Relaxed structures from a DFT study of these cases:
- an O vacancy near the interface of amorphous SiO2 on amorphous InGaZnO4 (model 2)
- an O vacancy with added 2 F near the interface of amorphous SiO2 on amorphous InGaZnO4 (model 2)

They can include metastable forms and reference structures, such as a clean host or a free molecule. Learned potentials proposed many of the starting structures, and made any amorphous part.

A periodic cell (F2Ga20In20O149Si35Zn20), relaxed in r2SCAN:
246
Lattice="11 0 0 0 11 0 0 0 26.7144" pbc="T T T"
O 4.761 3.184 0.003
In 8.395 5.779 0.062
In 0.011 9.054 0.062
Zn 9.033 1.181 0.236
O 6.996 1.46 0.186
O 3.543 9.079 0.155
O 7.244 3.967 0.547
Zn 10.743 3.532 0.614
O 6.708 6.911 0.727
O 6.845 9.495 0.895
Zn 5.918 0.167 1.005
O 9.768 10.572 0.982
Ga 2.555 10.548 1.106
Zn 2.684 7.601 1.26
O 9.762 7.847 1.311
Zn 2.358 2.579 1.747
O 3.978 6.276 1.708
O 4.242 0.065 1.798
O 9.551 2.436 1.782
O 1.461 9.205 1.823
O 1.028 4.108 2.015
O 9.086 5.363 2.081
O 1.639 0.872 2.16
Zn 10.73 6.572 2.34
In 8.521 9.261 2.27
Zn 10.58 0.76 2.443
In 7.916 3.472 2.591
In 5.747 6.692 2.595
O 1.502 6.865 2.949
O 3.521 3.353 3.005
In 2.857 5.284 3.203
O 6.614 2.043 3.357
O 7.488 7.673 3.45
Ga 4.576 10.284 3.469
O 8.951 10.865 3.522
Ga 1.635 8.619 3.648
O 6.774 5.109 3.65
O 3.542 8.783 3.726
O 6.382 10.22 3.742
In 0.088 3.644 3.805
Ga 8.518 6.024 3.83
Zn 4.835 2.427 4.028
O 0.178 1.67 4.244
Zn 1.939 0.865 4.266
Ga 7.376 0.708 4.419
O 9.172 4.118 4.398
O 4.462 6.3 4.439
O 10.088 6.77 4.44
O 3.884 0.652 4.492
O 0.929 10.044 4.627
Zn 10.095 0.115 5.141
O 1.557 4.697 5.072
Zn 6.905 8.714 5.108
Ga 5.762 5.197 5.339
Ga 3.727 7.752 5.473
O 8.661 1.4 5.621
O 4.599 3.688 5.604
O 1.803 7.807 5.561
O 5.053 9.046 5.968
O 8.372 9.584 6.038
Ga 2.786 3.668 6.106
In 0.257 6.373 6.149
O 6.202 1.002 6.194
O 2.377 1.852 6.221
O 6.68 6.806 6.161
In 9.056 3.318 6.402
O 7.07 4.306 6.405
In 4.338 0.101 6.508
Ga 1.111 9.52 6.473
O 0.004 0.015 6.928
O 3.984 6.711 7.063
Zn 6.148 2.748 7.215
O 9.563 5.384 7.178
Zn 7.891 0.477 7.258
Ga 0.906 1.55 7.35
O 2.721 9.908 7.256
O 10.927 3.104 7.374
Ga 7.746 5.858 7.364
Zn 5.568 7.793 7.503
O 10.9 8.363 7.473
Ga 9.088 8.885 7.534
O 2.753 4.16 7.866
O 8.037 2.363 8.055
O 1.08 6.165 8.24
Ga 2.986 5.964 8.385
O 8.248 7.499 8.441
O 4.487 0.615 8.579
Zn 0.092 4.515 8.715
O 8.429 10.215 8.702
Zn 3.397 2.563 8.818
O 5.356 3.135 8.91
O 1.737 1.476 8.995
O 7.176 5.344 9.097
O 5.424 8.73 9.097
In 3.552 9.756 9.173
Ga 0.686 7.852 9.278
O 2.624 7.782 9.597
Ga 8.554 2.699 9.764
O 10.008 1.579 9.918
Ga 5.665 4.627 9.932
O 4.088 5.662 9.903
Ga 8.739 6.202 9.877
Zn 9.966 10.644 9.886
O 0.63 9.635 10.021
In 7.177 8.994 10.144
O 9.431 4.396 10.227
Ga 0.716 2.064 10.371
O 10.367 7.12 10.357
In 5.235 1.321 10.475
O 1.018 3.904 10.704
O 3.674 2.715 10.802
O 7.202 2.108 10.873
Ga 3.675 7.116 11.137
O 3.585 10.71 11.06
O 7.9 7.169 11.237
O 6.2 10.529 11.304
O 8.876 9.811 11.364
Ga 2.73 4.044 11.549
O 6.036 4.664 11.752
In 1.65 10.247 11.764
O 0.863 1.189 11.941
O 5.301 7.722 11.883
Zn 10.469 4.381 11.952
O 2.814 5.821 12.244
In 9.588 8.053 12.27
O 2.776 8.462 12.315
In 7.784 0.409 12.371
Zn 7.108 3.256 12.629
In 4.652 9.608 12.588
F 9.002 2.019 12.661
F 10.811 6.245 12.807
In 6.71 6.325 12.802
Zn 1.537 7.216 13.202
O 6.126 1.717 13.297
O 2.621 3.475 13.305
O 0.279 8.901 13.308
O 10.624 3.577 13.712
O 8.176 4.558 13.675
In 1.143 2.012 13.817
O 8.269 7.381 13.892
O 1.95 10.864 13.866
O 8.17 10.494 14.134
In 3.372 5.097 14.269
O 5.171 10.503 14.294
O 5.211 6.187 14.405
Si 0.837 9.909 14.519
Si 5.462 1.039 14.627
Si 9.326 3.92 14.667
O 2.063 6.568 15.043
O 10.663 10.901 15.002
O 4.059 1.757 15.063
Si 9.139 10.428 15.377
O 8.657 2.669 15.481
Si 8.108 7.763 15.47
O 6.537 8.166 15.642
O 3.948 8.258 15.553
O 1.603 2.596 15.696
Si 5.219 7.267 15.658
O 1.391 9.011 15.731
O 6.41 1.327 15.917
O 9.944 4.865 15.864
O 9.201 8.877 15.859
Si 2.447 7.835 16.017
Si 3.126 2.513 16.115
O 3.835 4.082 16.197
Si 7.873 1.666 16.493
O 8.722 0.31 16.648
O 8.269 6.608 16.577
O 4.997 6.339 16.968
Si 9.378 5.606 17.187
Si 4.732 4.812 17.405
O 3.158 1.942 17.612
O 6.132 4.085 17.608
O 2.466 7.554 17.59
O 7.775 2.197 18.016
O 10.488 6.364 18.099
O 8.631 4.642 18.234
O 0.733 0.824 18.4
Si 7.399 3.664 18.539
O 3.866 4.727 18.74
Si 2.028 1.793 18.755
O 1.434 3.22 19.227
Si 2.556 7.941 19.159
O 9.877 9.809 19.274
O 2.977 9.474 19.432
Si 10.853 0.093 19.569
Si 10.829 6.605 19.68
O 1.13 7.551 19.786
O 2.91 1.102 19.927
O 3.666 7.053 19.901
O 7.083 3.711 20.109
Si 3.833 5.483 20.18
O 9.921 1.174 20.364
O 0.091 5.166 20.405
O 9.687 7.468 20.459
Si 2.57 10.633 20.501
Si 1.244 4.036 20.616
Si 9.297 9.032 20.621
O 0.972 10.562 20.629
O 5.219 5.36 20.945
O 2.615 4.819 20.997
O 7.707 9.101 20.985
Si 6.425 4.411 21.41
Si 9.41 0.63 21.817
O 0.983 2.923 21.768
O 7.789 0.578 21.948
O 9.839 10.019 21.852
O 3.222 10.512 21.944
O 7.448 5.343 22.206
O 5.791 3.229 22.299
Si 7.258 10.047 22.256
O 5.668 9.913 22.354
O 10.068 1.564 22.953
Si 4.389 10.613 23.032
Si 0.497 2.308 23.178
O 8.782 7.391 23.336
O 9.696 5.011 23.393
O 4.83 1.098 23.471
Si 8.297 5.84 23.488
Si 5.267 2.628 23.675
O 7.869 9.734 23.735
O 1.408 1.244 24.025
O 3.928 3.385 24.237
O 0.538 3.511 24.243
O 0.987 6.035 24.309
O 3.837 9.875 24.345
Si 8.884 8.635 24.373
Si 10.828 4.92 24.513
O 6.439 2.821 24.788
O 10.331 9.115 24.828
O 7.581 5.583 24.885
O 3.274 7.32 24.863
Si 2.083 6.385 25.444
O 5.613 8.385 25.45
Si 4.019 8.667 25.387
Si 1.212 1.284 25.654
Si 3.457 3.535 25.772
O 8.182 8.135 25.784
O 2.745 4.965 25.993
O 10.255 4.932 26.052
O 10.79 1.854 26.182
O 2.381 2.365 26.286
O 1.537 10.823 26.262
Si 6.367 2.913 26.408
Si 6.764 8.263 26.545
O 1.32 7.178 26.627

A periodic cell (F2Ga20In20O149Si35Zn20), relaxed in r2SCAN:
246
Lattice="11 0 0 0 11 0 0 0 26.7144" pbc="T T T"
In 8.399 5.773 0.087
In 10.997 9.033 0.069
Zn 9.033 1.158 0.243
O 6.99 1.439 0.171
O 3.525 9.047 0.153
O 7.254 3.941 0.538
Zn 10.733 3.517 0.626
O 6.705 6.9 0.73
O 6.81 9.479 0.909
Zn 5.906 0.165 1.012
O 9.753 10.546 1
Ga 2.55 10.512 1.113
Zn 2.667 7.554 1.243
O 9.738 7.814 1.296
Zn 2.368 2.544 1.74
O 3.966 6.235 1.69
O 4.232 0.036 1.808
O 9.547 2.403 1.792
O 1.442 9.17 1.815
O 1.032 4.062 2.026
O 9.084 5.327 2.083
O 1.63 0.844 2.162
In 8.499 9.235 2.275
Zn 10.709 6.562 2.357
Zn 10.568 0.73 2.461
In 7.905 3.436 2.596
In 5.732 6.658 2.586
O 1.498 6.827 2.938
O 3.543 3.323 2.984
In 2.848 5.241 3.195
O 6.604 2.014 3.384
O 7.477 7.645 3.448
Ga 4.572 10.257 3.482
O 8.94 10.836 3.544
O 6.762 5.075 3.638
Ga 1.618 8.581 3.639
O 3.526 8.755 3.707
In 0.076 3.603 3.811
Ga 8.507 5.982 3.832
O 6.377 10.203 3.756
Zn 4.821 2.401 4.05
Zn 1.927 0.807 4.254
O 0.183 1.63 4.273
O 9.156 4.059 4.388
O 4.449 6.261 4.41
O 10.082 6.752 4.4
O 3.863 0.626 4.499
Ga 7.368 0.686 4.452
O 0.92 10.002 4.626
O 1.548 4.64 5.098
Zn 6.905 8.692 5.108
Zn 10.077 0.074 5.16
Ga 5.743 5.156 5.329
Ga 3.72 7.725 5.434
O 4.559 3.665 5.635
O 1.786 7.765 5.554
O 8.651 1.363 5.674
O 5.031 9.027 5.941
In 0.222 6.337 6.14
O 6.66 6.763 6.115
O 8.338 9.574 6.088
O 6.188 0.978 6.228
Ga 2.762 3.627 6.159
O 2.408 1.801 6.316
In 9.071 3.272 6.441
O 7.056 4.243 6.374
In 4.315 0.083 6.52
Ga 1.095 9.446 6.475
O 10.975 10.93 6.931
O 9.556 5.314 6.999
O 3.978 6.672 7
Zn 6.169 2.722 7.233
Zn 7.869 0.427 7.307
Ga 7.79 5.833 7.278
O 2.697 9.89 7.257
Ga 0.909 1.421 7.39
O 10.937 2.98 7.431
Zn 5.573 7.755 7.46
O 10.878 8.311 7.488
Ga 9.062 8.858 7.583
O 2.693 4.133 7.953
O 8.048 2.314 8.156
O 1.058 6.122 8.228
Ga 2.97 6.066 8.372
O 8.295 7.389 8.366
O 4.46 0.618 8.597
Zn 0.645 4.257 8.685
O 8.33 10.136 8.776
Zn 3.344 2.462 8.865
O 5.359 3.115 8.941
O 7.227 5.256 8.982
O 5.398 8.751 9.008
O 1.712 1.306 9.054
In 3.53 9.728 9.171
Ga 0.611 7.77 9.306
O 2.547 7.763 9.575
O 4.206 5.817 9.749
Ga 8.641 2.739 9.834
Ga 5.687 4.702 9.83
Ga 8.701 6.144 9.856
Zn 9.768 10.606 10.015
O 9.992 1.513 10.121
O 0.392 9.531 10.095
O 9.389 4.403 10.341
In 6.963 8.979 10.294
In 5.356 1.423 10.38
O 10.309 7.048 10.424
Ga 0.749 1.856 10.495
O 1.114 3.683 10.622
O 3.686 2.583 10.86
O 7.379 2.11 11.091
O 3.407 10.521 11.07
Ga 3.708 7.044 11.176
O 7.826 7.173 11.157
O 6.016 10.656 11.303
O 8.649 9.822 11.521
Ga 2.777 3.957 11.607
O 6.189 4.746 11.582
Zn 10.643 4.648 11.836
F 1.252 5.821 11.823
O 5.304 7.928 11.84
In 1.532 10.015 11.751
O 0.866 1.021 12.113
O 3.678 5.477 12.236
In 9.51 8.056 12.231
O 2.696 8.155 12.343
In 7.537 0.402 12.488
Zn 7.02 3.411 12.633
In 6.614 6.419 12.747
In 4.376 9.656 12.747
F 10.379 6.39 13.236
Zn 1.322 7.118 13.298
O 0.269 8.953 13.345
O 2.379 3.538 13.361
O 6.177 1.92 13.49
O 10.319 3.559 13.548
O 8.021 4.795 13.623
In 0.884 2.129 13.843
O 8.031 7.684 13.803
O 2.41 10.415 13.801
O 8.954 0.724 13.857
O 5.613 10.54 14.153
In 3.451 5.088 14.251
O 5.296 6.241 14.457
Si 1.102 9.828 14.508
Si 9.165 4.141 14.579
Si 5.601 1.054 14.741
O 0.133 0.05 14.976
O 2.106 6.504 15.068
O 4.126 1.576 15.188
Si 9.493 10.984 15.153
O 8.95 9.493 15.35
O 8.36 3.011 15.422
Si 8.104 8.131 15.356
O 3.983 8.228 15.636
O 1.601 2.457 15.691
Si 5.279 7.251 15.744
O 9.884 5.003 15.775
O 1.39 8.905 15.794
O 6.561 8.193 15.873
O 6.575 1.204 16.043
Si 3.121 2.423 16.111
O 3.829 4.004 16.146
Si 2.482 7.753 16.068
O 8.833 7.21 16.444
O 9.162 0.771 16.514
Si 7.984 1.873 16.493
O 5.051 6.235 16.991
Si 9.382 5.841 17.073
Si 4.624 4.743 17.426
O 3.136 1.946 17.64
O 2.502 7.469 17.642
O 5.903 3.886 17.821
O 8.211 5.083 17.896
O 7.971 2.442 18.002
O 10.524 6.202 18.16
O 0.731 0.767 18.403
Si 7.377 3.846 18.506
O 3.628 4.795 18.67
Si 2.003 1.757 18.773
Si 2.55 7.894 19.206
O 1.384 3.169 19.255
O 9.861 9.76 19.267
O 2.97 9.433 19.45
Si 10.845 0.042 19.568
Si 10.828 6.538 19.725
O 1.11 7.513 19.806
O 2.894 1.063 19.939
O 3.633 7.022 20.008
O 7.332 3.882 20.113
Si 3.777 5.431 20.163
O 9.915 1.127 20.357
O 0.092 5.122 20.489
O 9.666 7.415 20.456
Si 2.556 10.594 20.517
Si 9.28 8.982 20.618
O 0.958 10.509 20.632
Si 1.233 3.972 20.655
O 5.228 5.229 20.767
O 2.62 4.731 21.035
O 7.689 9.049 20.976
Si 6.483 4.442 21.379
Si 9.389 0.585 21.804
O 0.971 2.843 21.781
O 9.819 9.973 21.844
O 7.766 0.537 21.903
O 3.201 10.483 21.964
O 7.35 5.464 22.247
Si 7.236 10.012 22.237
O 5.884 3.229 22.258
O 5.647 9.87 22.331
O 10.034 1.509 22.955
Si 4.394 10.606 23.025
Si 0.46 2.256 23.19
O 4.87 1.099 23.395
O 9.63 4.992 23.401
O 8.809 7.404 23.364
Si 8.264 5.875 23.517
Si 5.316 2.625 23.627
O 7.846 9.734 23.721
O 1.385 1.211 24.035
O 3.966 3.369 24.191
O 0.481 3.481 24.226
O 0.949 6.006 24.286
Si 8.874 8.662 24.387
O 3.867 9.907 24.371
Si 10.785 4.895 24.503
O 6.469 2.806 24.763
O 3.228 7.342 24.816
O 10.314 9.163 24.84
O 7.558 5.624 24.918
Si 2.062 6.373 25.403
Si 4.002 8.66 25.38
O 5.589 8.344 25.452
Si 1.214 1.266 25.665
Si 3.472 3.523 25.724
O 8.165 8.172 25.791
O 2.757 4.956 25.924
O 10.237 4.906 26.05
O 10.796 1.837 26.2
O 2.392 2.358 26.256
O 1.541 10.806 26.271
Si 6.378 2.898 26.385
Si 6.744 8.253 26.549
O 1.306 7.148 26.602
O 4.771 3.176 26.677

A periodic cell (F2Ga20In20O149Si35Zn20), relaxed in r2SCAN:
246
Lattice="11 0 0 0 11 0 0 0 26.7144" pbc="T T T"
In 8.398 5.774 0.088
In 10.997 9.033 0.069
Zn 9.032 1.158 0.243
O 6.99 1.439 0.17
O 3.525 9.048 0.153
O 7.254 3.942 0.539
Zn 10.732 3.518 0.626
O 6.705 6.901 0.731
O 6.81 9.479 0.909
Zn 5.906 0.166 1.013
O 9.753 10.546 1
Ga 2.55 10.512 1.113
Zn 2.667 7.555 1.243
O 9.737 7.814 1.296
Zn 2.367 2.544 1.74
O 3.966 6.235 1.689
O 4.232 0.036 1.808
O 9.547 2.404 1.792
O 1.441 9.171 1.815
O 1.032 4.062 2.026
O 9.084 5.327 2.083
O 1.63 0.844 2.162
In 8.498 9.236 2.275
Zn 10.709 6.562 2.357
Zn 10.568 0.731 2.46
In 7.905 3.436 2.596
In 5.732 6.659 2.586
O 1.498 6.828 2.938
O 3.543 3.323 2.982
In 2.848 5.241 3.195
O 6.604 2.014 3.383
O 7.477 7.646 3.448
Ga 4.572 10.257 3.482
O 8.939 10.837 3.544
O 6.762 5.075 3.638
Ga 1.618 8.581 3.639
O 3.526 8.755 3.706
In 0.076 3.603 3.812
Ga 8.507 5.982 3.833
O 6.377 10.203 3.756
Zn 4.82 2.402 4.05
Zn 1.927 0.807 4.255
O 0.183 1.631 4.273
O 9.156 4.059 4.388
O 4.449 6.261 4.409
O 10.082 6.752 4.4
O 3.863 0.627 4.499
Ga 7.368 0.686 4.453
O 0.92 10.002 4.626
O 1.548 4.641 5.098
Zn 6.905 8.692 5.108
Zn 10.077 0.075 5.159
Ga 5.742 5.156 5.329
Ga 3.72 7.725 5.434
O 4.559 3.666 5.634
O 1.786 7.765 5.554
O 8.651 1.364 5.674
O 5.031 9.027 5.941
In 0.222 6.337 6.14
O 6.66 6.763 6.115
O 8.338 9.575 6.088
O 6.188 0.978 6.228
Ga 2.762 3.627 6.159
O 2.408 1.801 6.316
In 9.071 3.273 6.441
O 7.055 4.243 6.374
In 4.315 0.083 6.52
Ga 1.095 9.446 6.475
O 10.975 10.931 6.931
O 9.555 5.314 6.998
O 3.978 6.672 7
Zn 6.169 2.722 7.233
Zn 7.869 0.427 7.308
Ga 7.789 5.834 7.278
O 2.697 9.89 7.257
Ga 0.909 1.421 7.39
O 10.938 2.981 7.429
Zn 5.573 7.755 7.46
O 10.878 8.312 7.488
Ga 9.061 8.858 7.582
O 2.693 4.133 7.953
O 8.048 2.315 8.156
O 1.058 6.122 8.228
Ga 2.97 6.067 8.372
O 8.295 7.39 8.365
O 4.46 0.619 8.597
Zn 0.645 4.257 8.685
O 8.33 10.137 8.775
Zn 3.344 2.462 8.865
O 5.359 3.115 8.941
O 7.227 5.257 8.982
O 5.398 8.752 9.007
O 1.712 1.307 9.054
In 3.53 9.729 9.171
Ga 0.611 7.77 9.306
O 2.547 7.764 9.575
O 4.207 5.819 9.749
Ga 8.641 2.739 9.834
Ga 5.687 4.702 9.83
Ga 8.701 6.145 9.856
Zn 9.768 10.607 10.015
O 9.992 1.514 10.119
O 0.392 9.531 10.095
O 9.389 4.403 10.341
In 6.962 8.979 10.294
In 5.356 1.424 10.381
O 10.309 7.048 10.425
Ga 0.749 1.857 10.495
O 1.114 3.683 10.622
O 3.686 2.584 10.86
O 7.379 2.11 11.092
O 3.406 10.521 11.07
Ga 3.708 7.045 11.176
O 7.825 7.174 11.156
O 6.015 10.656 11.303
O 8.649 9.823 11.521
Ga 2.777 3.957 11.607
O 6.189 4.747 11.582
Zn 10.642 4.649 11.836
F 1.251 5.821 11.825
O 5.303 7.928 11.84
In 1.531 10.015 11.751
O 0.866 1.022 12.113
O 3.677 5.477 12.235
In 9.51 8.057 12.231
O 2.695 8.155 12.343
In 7.536 0.402 12.489
Zn 7.021 3.411 12.633
In 6.613 6.42 12.747
In 4.375 9.656 12.747
F 10.379 6.391 13.237
Zn 1.321 7.119 13.299
O 0.268 8.954 13.345
O 2.38 3.537 13.361
O 6.176 1.921 13.49
O 10.32 3.56 13.548
O 8.022 4.796 13.622
In 0.885 2.129 13.843
O 8.031 7.685 13.802
O 2.41 10.416 13.801
O 8.954 0.724 13.857
O 5.613 10.541 14.152
In 3.451 5.089 14.251
O 5.295 6.242 14.456
Si 1.102 9.829 14.508
Si 9.166 4.141 14.579
Si 5.601 1.055 14.741
O 0.133 0.051 14.976
O 2.106 6.505 15.069
O 4.126 1.576 15.189
Si 9.493 10.984 15.153
O 8.36 3.012 15.422
Si 8.104 8.132 15.355
O 8.951 9.493 15.351
O 3.983 8.229 15.636
O 1.601 2.458 15.691
Si 5.279 7.252 15.743
O 9.885 5.004 15.775
O 1.39 8.905 15.794
O 6.561 8.194 15.872
O 6.575 1.204 16.043
Si 3.121 2.424 16.111
O 3.829 4.004 16.146
Si 2.482 7.754 16.068
O 8.831 7.21 16.444
O 9.162 0.772 16.514
Si 7.984 1.874 16.493
O 5.051 6.236 16.99
Si 9.382 5.841 17.073
Si 4.624 4.744 17.426
O 3.136 1.947 17.64
O 2.503 7.472 17.642
O 5.903 3.888 17.822
O 8.212 5.083 17.897
O 7.971 2.442 18.002
O 10.525 6.203 18.16
O 0.732 0.768 18.403
Si 7.377 3.847 18.506
O 3.627 4.796 18.669
Si 2.004 1.758 18.773
Si 2.551 7.896 19.207
O 1.384 3.171 19.254
O 9.862 9.761 19.267
O 2.97 9.434 19.451
Si 10.845 0.043 19.568
Si 10.829 6.54 19.724
O 1.11 7.515 19.805
O 2.894 1.064 19.939
O 3.633 7.023 20.008
O 7.333 3.882 20.114
Si 3.777 5.432 20.162
O 9.915 1.127 20.357
O 0.093 5.123 20.489
O 9.667 7.415 20.456
Si 2.556 10.596 20.518
Si 9.28 8.983 20.618
O 0.958 10.51 20.633
Si 1.233 3.974 20.654
O 5.228 5.229 20.766
O 2.62 4.731 21.035
O 7.689 9.05 20.976
Si 6.482 4.443 21.379
Si 9.388 0.586 21.803
O 0.971 2.844 21.781
O 9.819 9.974 21.843
O 7.766 0.538 21.903
O 3.201 10.486 21.965
O 7.349 5.464 22.248
Si 7.236 10.012 22.236
O 5.883 3.229 22.258
O 5.646 9.87 22.33
O 10.034 1.51 22.954
Si 4.394 10.607 23.025
Si 0.46 2.256 23.19
O 4.872 1.099 23.397
O 9.629 4.992 23.401
O 8.808 7.405 23.364
Si 8.263 5.876 23.517
Si 5.316 2.625 23.627
O 7.846 9.734 23.721
O 1.385 1.212 24.035
O 3.965 3.369 24.191
O 0.481 3.482 24.226
O 0.948 6.007 24.286
Si 8.874 8.662 24.387
O 3.868 9.907 24.371
Si 10.784 4.895 24.503
O 6.47 2.809 24.762
O 3.228 7.342 24.815
O 10.314 9.164 24.84
O 7.557 5.625 24.919
Si 2.062 6.374 25.403
Si 4.001 8.66 25.38
O 5.589 8.343 25.452
Si 1.214 1.266 25.665
Si 3.472 3.523 25.724
O 8.165 8.174 25.791
O 2.757 4.957 25.923
O 10.237 4.906 26.05
O 10.795 1.837 26.2
O 2.392 2.359 26.256
O 1.541 10.807 26.27
Si 6.378 2.899 26.385
Si 6.743 8.254 26.549
O 1.306 7.149 26.602
O 4.771 3.176 26.676

A periodic cell (F2Ga20In20O149Si35Zn20), relaxed in r2SCAN:
246
Lattice="11 0 0 0 11 0 0 0 26.7144" pbc="T T T"
In 8.413 5.798 0.097
In 10.983 9.035 0.051
Zn 9.027 1.161 0.236
O 6.988 1.463 0.164
O 3.516 9.038 0.161
Zn 10.734 3.516 0.617
O 7.245 3.969 0.556
O 6.716 6.915 0.744
O 6.794 9.492 0.897
Zn 5.897 0.184 0.987
O 9.741 10.543 0.988
Ga 2.539 10.51 1.107
Zn 2.653 7.55 1.239
O 9.722 7.802 1.278
Zn 2.367 2.537 1.726
O 3.958 6.231 1.678
O 4.226 0.045 1.79
O 9.546 2.407 1.789
O 1.422 9.172 1.808
O 1.034 4.064 2.014
O 9.094 5.328 2.094
O 1.626 0.841 2.159
Zn 10.707 6.566 2.349
In 8.483 9.23 2.259
Zn 10.568 0.723 2.446
In 7.904 3.437 2.589
In 5.724 6.651 2.581
O 1.49 6.83 2.934
O 3.537 3.315 2.974
In 2.841 5.235 3.177
O 6.606 2.002 3.361
O 7.472 7.64 3.451
Ga 4.564 10.257 3.458
O 8.939 10.818 3.532
O 6.763 5.07 3.638
Ga 1.613 8.592 3.63
O 3.522 8.753 3.687
O 6.367 10.188 3.743
In 0.071 3.604 3.794
Ga 8.501 5.986 3.83
Zn 4.823 2.39 4.027
Zn 1.921 0.831 4.27
O 0.163 1.633 4.251
Ga 7.365 0.664 4.419
O 9.156 4.066 4.394
O 4.452 6.255 4.398
O 10.071 6.748 4.42
O 3.863 0.621 4.489
O 0.915 10.015 4.619
Zn 10.085 0.079 5.147
O 1.553 4.643 5.074
Zn 6.891 8.68 5.109
Ga 5.745 5.151 5.325
Ga 3.711 7.716 5.418
O 1.782 7.781 5.53
O 8.635 1.337 5.646
O 4.583 3.647 5.608
O 5.027 9.007 5.932
Ga 2.772 3.623 6.139
In 0.26 6.33 6.108
O 6.661 6.74 6.139
O 8.326 9.563 6.081
O 6.18 0.97 6.211
O 2.367 1.804 6.278
In 9.036 3.236 6.401
O 7.069 4.242 6.385
In 4.316 0.061 6.503
Ga 1.093 9.472 6.465
O 10.979 10.956 6.931
O 3.94 6.663 6.981
O 9.586 5.29 7.084
Zn 6.142 2.713 7.203
Zn 7.851 0.404 7.279
Ga 7.789 5.814 7.31
O 2.696 9.887 7.252
Ga 0.892 1.467 7.407
O 10.89 2.998 7.398
Zn 5.53 7.717 7.463
O 10.884 8.319 7.465
Ga 9.068 8.855 7.567
O 2.79 4.116 7.904
O 8.039 2.28 8.146
O 1.039 6.08 8.197
Ga 2.957 5.967 8.35
O 8.303 7.389 8.365
O 4.447 0.615 8.568
Zn 10.974 4.489 8.626
Zn 3.337 2.482 8.838
O 8.346 10.139 8.759
O 5.407 3.129 8.934
O 7.285 5.226 9.035
O 5.417 8.765 8.98
O 1.685 1.375 9.068
In 3.537 9.706 9.16
Ga 0.632 7.787 9.255
O 2.537 7.736 9.523
O 4.265 5.859 9.7
Ga 8.633 2.721 9.819
Ga 5.701 4.709 9.845
Ga 8.734 6.181 9.863
Zn 9.782 10.652 9.994
O 10.014 1.548 10.126
O 0.366 9.525 10.093
O 9.557 4.392 10.181
In 5.426 1.414 10.297
In 6.985 9.005 10.251
O 10.37 7.028 10.387
Ga 0.764 1.923 10.536
O 3.727 2.487 10.789
O 1.146 3.707 10.948
O 7.39 2.143 11.11
Ga 3.668 7.008 11.145
O 7.828 7.197 11.145
O 3.386 10.43 11.069
O 6.021 10.655 11.258
O 8.649 9.86 11.49
O 6.121 4.762 11.627
Ga 2.891 3.761 11.717
In 1.504 9.973 11.758
O 5.239 7.898 11.854
Zn 10.656 4.538 11.976
O 0.887 0.996 12.117
O 3.451 5.457 12.172
In 9.524 8.118 12.186
O 2.537 8.04 12.275
In 7.488 0.388 12.521
Zn 6.944 3.41 12.683
In 4.355 9.624 12.749
In 6.629 6.441 12.766
F 10.293 6.321 12.906
F 1.22 5.119 13.371
Zn 1.302 7.063 13.416
O 0.251 8.867 13.438
O 6.164 1.903 13.544
O 2.875 3.162 13.461
O 10.241 3.368 13.588
O 8.036 4.756 13.628
In 1.006 2.143 13.831
O 8.089 7.697 13.784
O 2.42 10.331 13.777
O 8.909 0.646 13.884
O 5.647 10.508 14.103
In 3.337 5.062 14.248
O 5.234 6.264 14.401
Si 1.113 9.797 14.541
Si 9.138 4.048 14.608
Si 5.606 0.995 14.778
O 0.151 0.04 14.951
O 2.204 6.563 15.216
Si 9.514 10.959 15.173
O 4.144 1.441 15.309
Si 8.155 8.101 15.355
O 9.002 9.46 15.428
O 8.262 2.997 15.475
O 1.621 2.47 15.711
Si 5.293 7.244 15.712
O 4.06 8.306 15.677
O 9.907 4.922 15.768
O 6.608 8.143 15.841
O 1.453 8.962 15.87
O 6.604 1.081 16.067
Si 3.149 2.406 16.126
O 3.87 3.971 16.149
Si 2.572 7.832 16.157
O 8.867 7.132 16.41
O 9.21 0.78 16.524
Si 7.973 1.816 16.528
O 5.08 6.218 16.951
Si 9.417 5.777 17.066
Si 4.633 4.743 17.422
O 3.129 1.968 17.671
O 2.618 7.578 17.729
O 5.902 3.896 17.876
O 8.259 5.014 17.899
O 7.93 2.378 18.04
O 10.549 6.179 18.155
O 0.728 0.771 18.415
Si 7.386 3.811 18.527
O 3.616 4.855 18.65
Si 1.987 1.779 18.785
O 1.346 3.188 19.25
Si 2.579 7.936 19.3
O 9.86 9.769 19.27
Si 10.837 0.053 19.578
O 3.009 9.462 19.587
Si 10.837 6.554 19.717
O 1.102 7.551 19.805
O 2.867 1.11 19.974
O 7.371 3.868 20.137
O 3.615 7.022 20.117
Si 3.778 5.426 20.167
O 9.895 1.133 20.359
O 9.654 7.42 20.432
O 0.113 5.155 20.51
Si 9.265 8.985 20.609
Si 2.541 10.654 20.585
Si 1.228 3.98 20.657
O 5.242 5.199 20.733
O 0.942 10.539 20.662
O 2.639 4.689 21.035
O 7.67 9.053 20.962
Si 6.489 4.431 21.378
Si 9.369 0.586 21.803
O 0.943 2.851 21.78
O 9.795 9.973 21.843
O 7.746 0.541 21.898
O 3.164 10.6 22.045
Si 7.209 10.016 22.219
O 5.883 3.22 22.258
O 7.324 5.465 22.266
O 5.615 9.891 22.31
O 10.016 1.505 22.959
Si 4.398 10.636 23.06
Si 0.44 2.256 23.187
O 9.611 4.991 23.404
O 8.8 7.409 23.359
O 4.925 1.1 23.476
Si 8.25 5.882 23.524
Si 5.333 2.643 23.643
O 7.81 9.729 23.707
O 1.373 1.214 24.03
O 3.969 3.378 24.191
O 0.463 3.479 24.228
O 0.934 6.006 24.279
Si 8.856 8.673 24.373
O 3.879 9.911 24.395
Si 10.771 4.895 24.499
O 6.486 2.868 24.772
O 3.209 7.346 24.811
O 10.295 9.182 24.825
O 7.558 5.647 24.935
Si 2.046 6.373 25.397
Si 3.993 8.652 25.386
O 5.575 8.315 25.456
Si 1.21 1.266 25.658
Si 3.468 3.528 25.721
O 8.156 8.193 25.786
O 2.744 4.958 25.919
O 10.234 4.909 26.051
O 10.794 1.834 26.203
O 2.391 2.357 26.25
O 1.536 10.805 26.262
Si 6.377 2.929 26.392
Si 6.736 8.258 26.546
O 1.289 7.149 26.596
O 4.766 3.189 26.678
